Relaxed surfaces of SnB4O7 (Pmn21)

Miller indices refer to the conventional cell with roughly a = 10.9 Å, b = 4.5 Å, c = 4.2 Å. A slab's termination, or an adsorbate's site, needn't be the most stable one. Unless it was free, the lattice is the bulk crystal's, which may come from another functional.

A (012) slab (48 B, 84 O and 12 Sn atoms), relaxed in r2SCAN with the first 56 atoms held:
144
Lattice="9.8593 0 0 0 10.872 0 0 0 26.251" pbc="T T F"
O 2.603 1.555 10.965
O 2.603 9.317 10.965
B 1.778 2.73 11.125
B 1.778 8.142 11.125
O 7.074 5.436 11.317
O 2.42 3.934 11.475
Sn 0.229 5.436 11.46
O 2.42 6.938 11.475
B 5.291 2.706 11.799
O 6.782 3.056 11.774
O 6.782 7.816 11.774
B 5.291 8.166 11.799
B 9.555 1.333 11.972
B 9.555 9.539 11.972
O 0.28 0 12.205
O 0.818 2.38 12.266
O 4.647 3.881 12.339
O 4.647 6.991 12.339
O 0.818 8.492 12.266
O 5.158 1.502 12.518
O 5.158 9.37 12.518
B 3.242 4.103 12.63
B 3.242 6.77 12.63
Sn 2.509 0 12.721
O 8.443 1.555 12.878
O 8.443 9.317 12.878
B 7.618 2.73 13.038
B 7.618 8.142 13.038
O 3.055 5.436 13.23
O 8.26 3.934 13.388
Sn 6.068 5.436 13.373
O 8.26 6.938 13.388
B 1.272 2.706 13.712
O 2.763 3.056 13.687
O 2.763 7.816 13.687
B 1.272 8.166 13.712
B 5.536 1.333 13.884
B 5.536 9.539 13.884
O 6.119 0 14.117
O 6.658 2.38 14.179
O 6.658 8.492 14.179
O 0.627 3.881 14.252
O 0.627 6.991 14.252
O 1.138 1.502 14.431
O 1.138 9.37 14.431
B 9.082 4.103 14.543
B 9.082 6.77 14.543
Sn 8.349 0 14.633
O 4.424 1.555 14.791
O 4.424 9.317 14.791
B 3.598 2.73 14.95
B 3.598 8.142 14.95
O 8.895 5.436 15.143
O 4.241 3.934 15.301
Sn 2.049 5.436 15.285
O 4.241 6.938 15.301
Sn 1.466 0 6.382
O 0.131 1.525 6.561
O 0.131 9.347 6.561
B 9.829 2.51 7.445
B 9.829 8.362 7.445
O 0.603 3.685 7.556
O 0.603 7.187 7.556
O 4.889 3.252 8.121
O 4.889 7.62 8.121
O 8.275 0 8.293
B 3.566 2.921 8.338
B 3.566 7.951 8.338
O 2.741 3.992 8.432
O 2.741 6.88 8.432
B 7.847 1.268 8.538
O 8.831 2.321 8.494
O 8.831 8.551 8.494
B 7.847 9.604 8.538
O 3.25 1.636 8.676
B 1.326 4.115 8.715
B 1.326 6.757 8.715
O 3.25 9.236 8.676
O 6.574 1.591 8.802
O 6.574 9.281 8.802
B 5.802 2.772 9.15
B 5.802 8.1 9.15
O 1.009 5.436 9.243
Sn 4.608 5.436 9.417
O 6.494 3.94 9.566
O 6.494 6.932 9.566
O 0.935 3.067 9.868
O 0.935 7.805 9.868
B 3.652 1.329 10.018
B 9.349 2.716 9.97
B 9.349 8.157 9.97
B 3.652 9.543 10.018
O 4.226 0 10.207
O 4.896 2.322 10.367
O 4.896 8.55 10.367
O 8.689 3.893 10.463
O 8.689 6.979 10.463
O 9.15 1.516 10.632
O 9.15 9.356 10.632
B 7.297 4.106 10.728
B 7.297 6.766 10.728
Sn 6.235 0 11.095
B 7.124 2.717 15.637
O 8.599 3.048 15.608
O 8.599 7.824 15.608
B 7.124 8.155 15.637
B 1.547 1.355 15.796
B 1.547 9.517 15.796
O 2.129 0 16.067
O 2.622 2.412 16.07
O 2.622 8.46 16.07
O 6.458 3.875 16.185
O 6.458 6.997 16.185
O 6.925 1.485 16.353
O 6.925 9.387 16.353
B 5.005 4.017 16.503
B 5.005 6.855 16.503
O 0.471 1.537 16.737
O 0.471 9.335 16.737
Sn 4.358 0 16.943
B 9.43 2.608 16.985
B 9.43 8.264 16.985
O 4.872 5.436 17.096
Sn 7.768 5.436 17.158
O 0.145 3.864 17.391
O 0.145 7.008 17.391
B 7.609 1.232 17.516
O 4.546 3.097 17.502
O 4.546 7.775 17.502
B 7.609 9.64 17.516
B 3.198 2.6 17.555
B 3.198 8.272 17.555
O 8.459 2.196 17.956
O 8.459 8.676 17.956
O 7.535 0 18.124
O 3.058 1.368 18.21
O 2.424 3.729 18.219
B 1.165 4.257 18.165
B 1.165 6.615 18.165
O 2.424 7.143 18.219
O 3.058 9.504 18.21
Sn 1.406 0 18.503
O 1.048 5.436 18.89
Sn 3.867 5.436 18.957

A (100) slab (8 B, 14 O and 2 Sn atoms), relaxed in r2SCAN with the first 11 atoms held:
24
Lattice="4.2366 0 0 0 4.4513 0 0 0 23.8186" pbc="T T F"
B 2.489 3.667 9.846
B 0.371 0.784 9.87
O 3.107 0.573 10.196
O 2.7 2.853 11.021
O 0.963 1.214 11.074
B 2.359 1.46 11.243
O 2.821 1.033 12.576
Sn 0.008 3.693 12.576
B 2.359 1.46 13.91
O 0.963 1.214 14.078
O 2.7 2.853 14.131
Sn 2.031 0.418 7.144
O 0.665 3.391 7.129
B 0.257 2.977 8.404
O 3.07 3.274 8.61
O 0.582 1.569 8.672
O 0.993 3.869 9.545
O 3.111 0.57 14.949
B 0.381 0.794 15.297
B 2.501 3.696 15.323
O 0.997 3.871 15.642
B 0.177 2.88 16.274
O 0.623 1.626 16.409
O 3.133 3.233 16.491

A (010) slab (24 B, 42 O and 6 Sn atoms), relaxed in r2SCAN with the first 34 atoms held:
72
Lattice="4.2366 0 0 0 10.872 0 0 0 29.1514" pbc="T T F"
Sn 0.008 0 11.591
B 2.489 2.73 11.566
B 2.489 8.142 11.566
O 0.989 3.056 11.777
O 0.989 7.816 11.777
O 3.107 2.38 12.923
O 3.107 8.492 12.923
B 0.371 2.706 13.134
Sn 2.126 5.436 13.109
B 0.371 8.166 13.134
O 2.821 0 13.383
O 0.963 1.502 13.564
O 0.963 9.37 13.564
B 2.359 1.333 13.81
B 2.359 9.539 13.81
O 0.582 3.881 13.948
O 0.582 6.991 13.948
O 2.7 1.555 15.203
O 2.7 9.317 15.203
B 0.241 4.103 15.342
B 0.241 6.77 15.342
O 3.082 3.934 15.587
O 3.082 6.938 15.587
O 0.702 5.436 15.769
Sn 0.008 0 16.043
B 2.489 2.73 16.017
B 2.489 8.142 16.017
O 0.989 3.056 16.229
O 0.989 7.816 16.229
O 3.107 2.38 17.374
O 3.107 8.492 17.374
B 0.371 2.706 17.586
Sn 2.126 5.436 17.56
B 0.371 8.166 17.586
Sn 0.226 0 7.501
O 3.213 2.331 8.48
O 3.213 8.541 8.48
O 2.889 0 8.897
O 1.058 1.496 8.859
O 1.058 9.376 8.859
B 0.221 2.637 8.966
B 0.221 8.235 8.966
B 2.462 1.41 9.286
B 2.462 9.462 9.286
O 0.637 3.764 9.522
O 0.637 7.108 9.522
O 2.647 1.54 10.721
O 2.647 9.332 10.721
B 0.242 4.128 10.864
B 0.242 6.744 10.864
O 3.091 3.92 11.139
O 3.091 6.952 11.139
O 0.693 5.436 11.305
O 2.811 0 17.846
O 0.973 1.516 18.013
O 0.973 9.356 18.013
B 2.361 1.308 18.288
B 2.361 9.564 18.288
O 0.528 3.896 18.43
O 0.528 6.976 18.43
O 2.755 1.672 19.629
O 2.755 9.2 19.629
B 0.344 4.026 19.865
B 0.344 6.846 19.865
B 2.339 2.799 20.186
B 2.339 8.073 20.186
O 3.176 3.94 20.292
O 0.771 5.436 20.254
O 3.176 6.932 20.292
O 1.095 3.105 20.671
O 1.095 7.767 20.671
Sn 2.344 5.436 21.65

A (210) slab (24 B, 42 O and 6 Sn atoms), relaxed in r2SCAN with the first 26 atoms held:
72
Lattice="4.2366 0 0 0 14.052 0 0 0 24.2741" pbc="T T F"
O 3.082 4.599 10.246
O 3.107 6.933 10.644
O 0.963 8.019 10.584
B 2.359 8.305 10.667
O 0.582 1.195 10.915
B 0.371 6.815 11.014
B 0.371 13.823 11.029
O 3.107 13.436 11.072
O 0.702 3.552 11.338
Sn 0.008 10.751 11.55
B 0.241 2.249 11.852
O 2.7 9.016 11.886
O 3.082 2.274 12.15
O 0.963 13.163 12.125
O 0.582 6.422 12.388
B 2.359 13.188 12.422
Sn 2.126 4.687 12.724
O 2.821 11.886 12.936
B 2.489 1.615 13.245
O 0.989 2.001 13.202
B 2.489 8.623 13.26
O 2.7 0.191 13.359
B 0.241 7.133 13.607
O 0.989 8.505 13.63
O 3.082 7.419 13.69
O 0.963 10.839 14.028
O 1.014 5.071 6.961
O 3.137 4.156 7.209
B 2.263 5.128 7.524
O 0.555 12.383 7.526
B 0.174 4.294 7.697
O 3.21 10.527 7.674
O 0.607 0.74 7.876
B 0.191 11.163 7.859
Sn 0.173 8.266 8.257
B 0.2 13.553 8.298
O 2.576 6.129 8.433
O 1.038 10.262 8.539
O 3.038 13.519 8.709
Sn 2.13 1.588 8.925
O 0.598 3.753 8.881
B 2.44 10.407 8.897
O 2.821 9.04 9.488
B 2.473 5.789 9.846
B 2.452 12.871 9.819
O 0.987 13.194 9.799
O 2.691 11.404 9.894
B 0.234 4.287 10.181
O 0.989 5.704 10.23
O 3.107 9.734 14.044
B 2.352 11.151 14.093
O 0.573 4.033 14.38
B 0.355 9.649 14.428
O 3.105 2.244 14.475
B 0.334 2.567 14.456
O 0.702 6.398 14.787
Sn 0.011 13.85 15.349
B 0.322 5.031 15.377
O 2.716 11.685 15.393
O 0.92 1.919 15.565
O 3.157 5.176 15.735
O 0.458 9.309 15.841
B 2.318 1.885 15.976
Sn 2.291 7.172 16.017
O 2.725 0.645 16.399
B 2.309 4.274 16.415
O 1.092 4.911 16.601
B 2.292 11.143 16.577
O 2.673 3.055 16.748
B 0.144 10.31 16.75
O 1.019 11.282 17.065
O 3.132 10.367 17.313

A (112) slab (48 B, 84 O and 12 Sn atoms), relaxed in r2SCAN with the first 61 atoms held:
144
Lattice="9.8593 0 0 -4.0194 11.039 0 0 0 26.0219" pbc="T T F"
B -2.125 9.209 10.84
O -1.541 10.563 10.838
O 7.357 1.058 10.887
O 5.254 5.055 10.906
O 4.962 7.479 10.944
B 3.471 7.827 10.908
Sn -1.592 5.08 11.047
O 0.783 1.172 11.232
B -0.043 2.357 11.186
O 0.6 3.603 11.322
O -1.002 8.229 11.311
Sn 0.688 10.652 11.347
O 3.337 9.138 11.408
O 2.826 6.764 11.643
O 4.962 2.79 11.768
O -3.236 9.148 11.771
B 3.471 2.45 11.854
B 1.422 6.596 11.968
B 5.797 8.019 12.132
O 2.826 3.701 12.182
B 7.735 1.128 12.262
O 8.857 2.21 12.37
B 1.422 3.97 12.43
O 6.44 6.894 12.685
B 3.715 9.541 12.724
O 4.299 10.894 12.722
O 3.337 1.389 12.771
O 1.234 5.387 12.79
O 0.942 7.81 12.827
B -0.549 8.159 12.791
Sn 4.248 5.412 12.931
O 6.623 1.504 13.116
B 5.797 2.688 13.069
O 6.44 3.935 13.206
O 4.837 8.561 13.195
Sn -3.331 10.984 13.23
O -0.682 9.469 13.291
O -1.193 7.095 13.527
B -0.549 2.782 13.737
O 0.942 3.122 13.652
O 2.603 9.48 13.655
B 7.262 6.928 13.852
B 1.778 8.35 14.015
B 3.715 1.46 14.145
O -1.193 4.032 14.066
O 4.837 2.542 14.254
B 7.262 4.301 14.314
O 4.299 0.187 14.606
O 2.42 7.225 14.569
B -0.304 9.872 14.608
O 9.177 1.721 14.655
O 7.074 5.718 14.674
O 6.782 8.141 14.711
B 5.291 8.49 14.675
Sn 0.229 5.743 14.814
O 2.603 1.835 15
B 1.778 3.02 14.953
Sn 6.528 0.276 15.114
O 2.42 4.266 15.09
O 0.818 8.892 15.079
O 5.158 9.801 15.175
O 8.387 0.419 7.02
O 0.568 6.053 7.421
O 8.507 2.817 7.501
O 2.864 6.486 7.457
B 1.601 7.002 7.456
B 8.031 1.548 7.565
O 4.593 8.254 7.606
O 1.382 8.304 7.703
O 3.076 2.365 8.145
O 0.878 3.056 8.23
B 3.883 7.291 8.242
B 1.753 2.034 8.395
B -0.358 5.897 8.38
B -0.495 3.247 8.527
O 6.98 1.516 8.647
Sn 4.885 10.038 8.567
B 6.023 0.464 8.817
O 2.418 10.217 8.763
O -0.783 4.714 8.874
O 4.56 6.179 8.945
B 1.877 8.842 8.929
O 1.5 0.839 8.995
O -0.901 7.09 9.022
O 4.747 0.814 9.127
Sn 2.906 4.712 9.064
B 3.964 2.056 9.251
B -2.263 7.432 9.325
O 4.688 3.279 9.442
O 2.991 7.926 9.444
O -2.481 8.732 9.52
O 6.806 6.389 9.654
O -0.888 2.473 9.86
O 0.771 8.865 9.903
B 7.521 2.131 10.025
B 5.396 6.271 10.09
B 0.03 7.767 10.331
B 1.88 0.783 10.373
O 6.881 3.389 10.351
O 3.082 1.849 10.509
B 5.481 3.636 10.578
O 0.619 6.59 10.772
O 4.638 7.425 15.417
O 6.79 3.429 15.54
O -1.385 9.824 15.531
B 5.29 3.147 15.648
B 3.201 7.291 15.76
B -0.218 1.837 15.986
O 4.638 4.359 15.986
B -2.257 8.763 15.956
O 0.802 2.893 16.066
B 3.178 4.564 16.292
O 0.367 0.55 16.483
O -1.612 7.582 16.502
B 1.333 8.858 16.55
B 5.655 10.153 16.505
O 5.103 2.049 16.583
O 3.084 6.058 16.615
O 2.689 8.393 16.566
Sn 5.98 6.181 16.736
O 8.537 2.174 16.91
B 7.612 3.328 16.902
O -3.175 9.262 16.907
Sn 2.549 0.688 17.036
O -1.62 4.589 17.046
O 1.263 10.224 17.065
O 2.729 3.784 17.41
B -0.637 7.362 17.418
O 0.566 7.997 17.419
O 4.623 10.265 17.575
B 5.844 2.031 17.739
B 1.406 3.368 17.686
B -0.613 5.048 17.854
O 6.685 3.074 17.978
O 0.526 4.403 18.133
B 1.941 10.64 18.183
O -0.761 6.34 18.326
B 3.942 9.285 18.297
O 1.268 2.155 18.393
O 5.887 0.924 18.555
Sn 2.585 6.867 18.607
O 4.34 8.037 18.573
Sn 9.23 1.303 18.778
O 2.743 9.779 18.884

A (221) slab (48 B, 84 O and 12 Sn atoms), relaxed in r2SCAN with the first 60 atoms held:
144
Lattice="9.5712 0 0 -2.0702 11.5642 0 0 0 26.8673" pbc="T T F"
O 9.235 1.256 11.2
B 6.609 5.602 11.248
O 5.659 8.684 11.222
O 4.367 2.859 11.34
O 0.538 9.379 11.727
B 0.271 2.454 11.809
O 8.767 3.587 11.754
O 7.959 8.415 11.809
O 5.143 10.976 11.88
O 6.359 4.232 11.957
O 1.908 5.089 12.015
O 2.946 10.004 11.984
O -1.453 10.828 12.133
Sn 3.391 0.899 12.184
B 6.609 8.109 12.157
B 4.932 3.751 12.326
O 6.399 6.654 12.26
B -0.888 9.511 12.318
Sn 0.151 6.559 12.521
O 4.208 4.919 12.638
B 7.537 3.592 12.697
B 1.717 9.396 12.705
B 4.021 10.839 12.752
O 7.213 2.236 12.903
O 5.484 0.584 13.053
B 2.858 4.931 13.101
O 1.908 8.013 13.075
O 0.617 2.188 13.193
O 5.017 2.915 13.606
O 6.359 8.707 13.579
B 6.091 1.782 13.661
O 4.208 7.744 13.661
O 1.392 10.304 13.732
O 2.609 3.56 13.809
O -0.804 9.333 13.837
O 7.729 4.417 13.867
Sn 9.211 0.228 14.037
B 2.858 7.438 14.01
O 4.367 10.156 13.985
O 2.649 5.982 14.112
B 1.182 3.08 14.178
B 4.932 8.84 14.17
Sn 5.972 5.888 14.373
B 3.787 2.92 14.55
O 0.458 4.248 14.49
B 7.537 8.725 14.558
B 0.271 10.168 14.604
O 3.462 1.565 14.756
O 7.729 7.341 14.927
O -0.336 11.477 14.905
O 6.437 1.516 15.045
B 8.679 4.259 14.953
O 2.609 8.036 15.432
B 2.341 1.111 15.513
O 1.266 2.244 15.459
O 0.458 7.072 15.514
O 7.213 9.633 15.584
O 8.429 2.889 15.662
O 3.979 3.746 15.72
O 5.017 8.661 15.689
O -0.593 4.5 7.368
O 1.821 4.682 7.688
B 0.531 5.222 7.68
O 6.668 4.969 8.005
O 4.249 5.362 8.129
O 0.314 6.514 8.133
B 7.864 4.412 8.24
O 0.95 11.353 8.449
B 2.936 5.255 8.561
Sn 1.296 2.451 8.746
B 5.429 4.857 8.785
O 2.441 6.473 9.167
B 1.108 6.753 9.228
B -0.067 10.848 9.212
B 3.788 0.615 9.261
O 3.462 1.948 9.272
O 5.226 3.54 9.262
O 8.157 3.686 9.41
Sn 7.369 8.46 9.43
O -0.251 9.499 9.412
O 2.905 4.205 9.843
O 1.249 0.166 9.903
B 4.088 3.179 9.944
O 2.091 9.248 9.881
O 4.31 10.038 9.896
O 4.618 0.089 10.201
O 0.55 4.846 10.154
O 5.645 5.803 10.162
O 6.688 10.584 10.157
O 0.587 7.477 10.297
B 0.833 8.89 10.318
B 2.999 10.159 10.422
B 8.735 4.467 10.482
Sn 7.068 1.432 10.703
B 1.698 4.287 10.827
O 7.976 5.633 10.817
B 5.41 10.095 10.788
B -1.898 11.451 10.883
O 1.403 2.859 11.01
Sn 4.005 7.015 10.982
O 0.634 9.5 15.817
B -0.865 6.754 15.88
O 8.428 5.297 15.968
B 1.147 8.205 16.043
B 6.952 2.312 16.09
Sn 2.416 5.287 16.291
B 0.029 2.213 16.375
B 3.814 8.067 16.383
O 9.301 0.809 16.53
O 6.27 3.523 16.493
B 6.124 9.47 16.508
O 4.081 6.669 16.7
Sn 2.982 11.055 16.685
B 8.044 0.446 16.946
O 2.617 0.918 16.927
B 4.863 3.55 16.949
O 5.531 10.731 16.925
O 7.169 1.453 17.242
O -1.155 7.338 17.241
O 3.473 8.953 17.43
O 4.475 2.262 17.514
O 1.272 7.978 17.528
O 0.226 2.928 17.589
B 7.032 7.497 17.575
O 6.441 8.684 17.649
B 3.168 1.95 17.672
O 6.35 6.312 17.677
O 4.626 4.651 17.825
B 4.847 6.062 17.89
Sn 7.656 4.481 18.011
B 0.057 7.573 18.355
B 2.351 8.848 18.361
O 1.869 10.204 18.506
O 2.404 2.629 18.588
B 1.156 3.171 18.564
O 0.19 6.242 18.879
O 4.443 6.707 19.079
Sn -0.085 10.506 19.108
O -0.414 8.549 19.194
B 1.139 5.43 19.424
O 0.792 4.086 19.514
B 3.161 6.892 19.485
O 2.582 8.127 19.543
O 2.4 5.772 19.784

A (100) slab (16 B, 28 O and 4 Sn atoms), relaxed in r2SCAN:
48
Lattice="4.2366 0 0 0 8.9027 0 0 0 25.152" pbc="T T F"
Sn 2.388 4.445 6.882
O 0.629 3.47 7.139
B 0.258 2.983 8.422
O 3.052 3.352 8.594
O 0.528 1.649 8.699
O 0.631 6.073 8.744
O 3.131 7.665 8.658
B 0.184 7.347 8.896
O 0.991 8.342 9.479
O 0.977 3.892 9.578
B 0.332 0.889 9.825
B 2.48 8.168 9.818
B 2.453 3.717 9.859
B 0.391 5.215 9.895
O 3.085 0.592 10.18
O 3.106 5.049 10.222
O 2.717 2.861 10.973
O 2.678 7.343 11.009
O 0.948 1.22 11.06
O 0.958 5.682 11.107
B 2.346 1.484 11.212
B 2.357 5.951 11.258
O 2.814 1.075 12.558
Sn 0.021 3.793 12.578
O 2.814 5.527 12.594
Sn 0.021 8.244 12.574
B 2.357 1.5 13.894
B 2.346 5.935 13.94
O 0.958 1.231 14.045
O 2.678 2.892 14.143
O 0.948 5.671 14.092
O 2.717 7.312 14.179
O 3.106 0.598 14.931
O 3.085 5.043 14.972
B 0.391 0.764 15.257
B 2.48 3.717 15.334
B 0.332 5.34 15.327
B 2.453 8.169 15.293
O 0.977 8.343 15.574
O 0.991 3.891 15.673
B 0.184 2.895 16.256
O 0.631 1.622 16.408
O 3.131 3.214 16.494
O 0.528 6.1 16.453
O 3.052 7.803 16.559
B 0.258 7.434 16.73
O 0.629 7.922 18.013
Sn 2.388 8.897 18.27

A (201) slab (32 B, 56 O and 8 Sn atoms), relaxed in r2SCAN with the first 40 atoms held:
96
Lattice="4.4513 0 0 0 13.7839 0 0 0 28.2063" pbc="T T F"
B 1.46 4.81 11.479
O 3.879 7.011 11.457
B 2.992 8.296 11.51
O 1.598 7.912 11.643
O 2.853 4.775 11.884
O 1.214 0.827 11.976
Sn 3.693 2.599 12.146
O 3.237 11.391 12.152
B 3.667 5.832 12.44
B 3.667 12.705 12.425
O 0.573 5.176 12.712
O 3.419 9.064 12.694
B 2.992 10.4 13.15
O 0.573 12.601 13.128
B 1.46 0.102 13.181
O 2.853 13.502 13.314
O 3.237 6.417 13.647
O 1.598 10.365 13.555
O 1.214 3.197 13.823
Sn 0.759 8.189 13.817
B 0.784 4.511 14.096
B 0.784 11.421 14.111
O 1.033 0.87 14.365
O 3.879 10.766 14.383
B 1.46 2.206 14.821
O 3.879 4.407 14.799
B 2.992 5.692 14.852
O 1.598 5.308 14.985
O 2.853 2.171 15.226
O 1.214 12.007 15.318
O 3.237 8.787 15.494
Sn 3.693 13.779 15.488
B 3.667 3.227 15.781
B 3.667 10.1 15.767
O 3.419 6.46 16.035
O 0.573 2.571 16.054
B 2.992 7.796 16.491
O 0.573 9.996 16.469
B 1.46 11.282 16.523
O 2.853 10.897 16.655
O 1.175 8.848 6.855
O 1.53 6.483 7.139
B 0.88 10.078 7.289
O 4.007 10.498 7.254
B 1.879 7.742 7.37
O 1.757 10.977 7.884
O 3.049 8.035 8.067
B 3.111 11.079 8.077
Sn 0.182 5.324 8.205
O 1.348 3.613 8.521
O 3.023 0.308 8.892
B 3.677 8.234 9.22
O 3.496 11.753 9.236
B 3.643 1.393 9.404
O 0.485 7.74 9.44
B 1.678 3.116 9.69
O 0.502 1.271 9.809
O 2.974 2.513 9.847
B 2.933 13.018 9.801
O 3.156 9.002 10.255
O 1.595 12.866 10.299
O 1.216 5.803 10.464
Sn 0.694 10.848 10.568
B 0.765 7.12 10.733
B 0.77 0.219 10.764
O 1.11 3.498 10.967
O 3.87 13.312 11.051
O 1.607 7.767 16.897
O 3.224 3.819 16.989
O 1.205 0.591 17.114
Sn 0.671 5.445 17.149
B 0.781 8.826 17.413
B 0.766 1.897 17.451
O 3.899 8.166 17.717
O 1.019 12.023 17.694
O 3.854 1.793 18.07
B 2.986 3.037 18.212
B 1.368 13.425 18.173
O 1.583 2.669 18.364
O 2.769 13.366 18.59
O 1.275 9.327 18.681
O 3.317 6.134 18.752
Sn 3.744 11.502 18.919
B 3.711 7.447 19.05
B 3.669 0.587 19.194
O 0.49 13.653 19.288
O 3.477 3.811 19.379
B 1.657 8.327 19.506
O 0.683 7.321 19.765
B 3.158 5.175 19.861
O 2.903 8.171 19.969
O 3.325 1.226 20.363
O 1.843 5.226 20.418
B 0.782 5.988 20.452
Sn 0.429 2.564 20.651
O 4.075 5.537 20.935
